Relaxed crystal structures

Pr2Ni3As2P2 (P-4m2), relaxed in r2SCAN:
{"group": "P-4m2", "cell": {"a": 4.021, "c": 9.567}, "sites": [["Pr", "2g", 0, 0.5, 0.2541], ["Ni", "1a", 0, 0, 0], ["Ni", "1b", 0.5, 0.5, 0], ["Ni", "1c", 0.5, 0.5, 0.5], ["As", "2g", 0, 0.5, 0.6199], ["P", "2g", 0, 0.5, 0.887]]}

PrNiAs2 (I-4m2), relaxed in r2SCAN:
{"group": "I-4m2", "cell": {"a": 4.073, "c": 9.639}, "sites": [["Pr", "2a", 0, 0, 0], ["Ni", "2c", 0, 0.5, 0.25], ["As", "4e", 0, 0, 0.3648]]}

PrNiP2 (I-4m2), relaxed in r2SCAN:
{"group": "I-4m2", "cell": {"a": 3.966, "c": 9.124}, "sites": [["Pr", "2a", 0, 0, 0], ["Ni", "2c", 0, 0.5, 0.25], ["P", "4e", 0, 0, 0.372]]}

PrNiAs2 (Cmme), relaxed in r2SCAN:
{"group": "Cmme", "cell": {"a": 5.773, "b": 9.598, "c": 5.794}, "sites": [["Pr", "4g", 0, 0.25, 0.2528], ["Ni", "4a", 0.25, 0, 0], ["As", "8m", 0, 0.6151, 0.2545]]}

Pr2Ni3As4 (P-4m2), relaxed in r2SCAN:
{"group": "P-4m2", "cell": {"a": 4.094, "c": 9.785}, "sites": [["Pr", "2g", 0, 0.5, 0.261], ["Ni", "1a", 0, 0, 0], ["Ni", "1b", 0.5, 0.5, 0], ["Ni", "1c", 0.5, 0.5, 0.5], ["As", "2g", 0, 0.5, 0.613], ["As", "2g", 0, 0.5, 0.8822]]}

PrNiAs2 (P4/nmm), relaxed in r2SCAN:
{"group": "P4/nmm", "origin": 2, "cell": {"a": 3.999, "c": 9.936}, "sites": [["Pr", "2c", 0.25, 0.25, 0.2404], ["Ni", "2b", 0.75, 0.25, 0.5], ["As", "2a", 0.75, 0.25, 0], ["As", "2c", 0.25, 0.25, 0.6262]]}

PrNiAs2 (P21/m), relaxed in PBEsol:
{"group": "P2_1/m", "cell": {"a": 3.95, "b": 3.948, "c": 9.861, "beta": 89.57}, "sites": [["Pr", "2e", 0.2552, 0.25, 0.2424], ["Ni", "2e", 0.7494, 0.25, 0.5], ["As", "2e", 0.7639, 0.25, 0.0003], ["As", "2e", 0.2469, 0.25, 0.6296]]}

PrNiAs2 (P42/mmc), relaxed in PBEsol:
{"group": "P4_2/mmc", "cell": {"a": 4.068, "c": 9.423}, "sites": [["Pr", "2c", 0, 0.5, 0], ["Ni", "2e", 0, 0, 0.25], ["As", "4i", 0, 0.5, 0.3633]]}

PrNiP (P63/mmc), relaxed in r2SCAN:
{"group": "P6_3/mmc", "cell": {"a": 3.962, "c": 8.193}, "sites": [["Pr", "2a", 0, 0, 0], ["Ni", "2c", "1/3", "2/3", 0.25], ["P", "2d", "1/3", "2/3", 0.75]]}
